Relaxed surfaces of AsMg4Ni6Ge2O16 (R3m)

Miller indices refer to the conventional cell with roughly a = 5.9 Å, c = 28.5 Å. A slab's termination, or an adsorbate's site, needn't be the most stable one. Unless it was free, the lattice is the bulk crystal's, which may come from another functional.

A (0001) slab (2 As, 4 Ge, 8 Mg, 12 Ni and 32 O atoms, net moment 1.5 μB), relaxed in r2SCAN with the first 34 atoms held:
58
Lattice="5.9125 0 0 -2.9562 5.1203 0 0 0 33.2302" pbc="T T F"
O 0 0 11.842
O -1.463 2.569 11.785
O 1.463 2.569 11.785
O 0 5.102 11.785
Ge 0 3.414 12.357
Mg 2.956 1.707 13.053
Ge 0 0 13.634
O 0 3.414 14.137
O 1.466 0.847 14.194
O 4.446 0.847 14.194
O 2.956 3.427 14.194
Ni -1.458 2.572 15.322
Ni 1.458 2.572 15.322
Ni 0 5.097 15.322
O 2.956 1.707 16.544
O 0 1.909 16.686
O -1.303 4.166 16.686
O 1.303 4.166 16.686
Ni 1.48 0.854 17.758
Ni 4.433 0.854 17.758
As 0 3.414 17.755
Ni 2.956 3.411 17.758
O -1.289 2.669 18.837
O 1.289 2.669 18.837
O 0 4.902 18.837
O 0 0 19.019
Mg 0 1.717 20.201
Mg -1.469 4.262 20.201
Mg 1.469 4.262 20.201
O 1.494 0.862 21.311
O 4.419 0.862 21.311
O 2.956 3.396 21.311
O 0 3.414 21.368
Ge 2.956 1.707 21.883
O 1.39 0.802 7.275
O 4.523 0.802 7.275
O 2.956 3.516 7.275
As 0 0 8.036
Ni 2.956 0.051 8.259
Ni 1.522 2.535 8.259
Ni 4.39 2.535 8.259
O 0 1.539 9.31
O -1.623 4.351 9.31
O 1.623 4.351 9.31
O 2.956 1.707 9.539
Mg 1.45 0.837 10.627
Mg 4.462 0.837 10.627
Mg 2.956 3.446 10.627
Mg 0 0 22.607
Ge 0 3.414 23.139
O 0 1.747 23.684
O 2.956 1.707 23.707
O -1.443 4.247 23.684
O 1.443 4.247 23.684
Ni 1.459 0.842 24.819
Ni 4.454 0.842 24.819
Ni 2.956 3.436 24.819
O 0 0 25.728
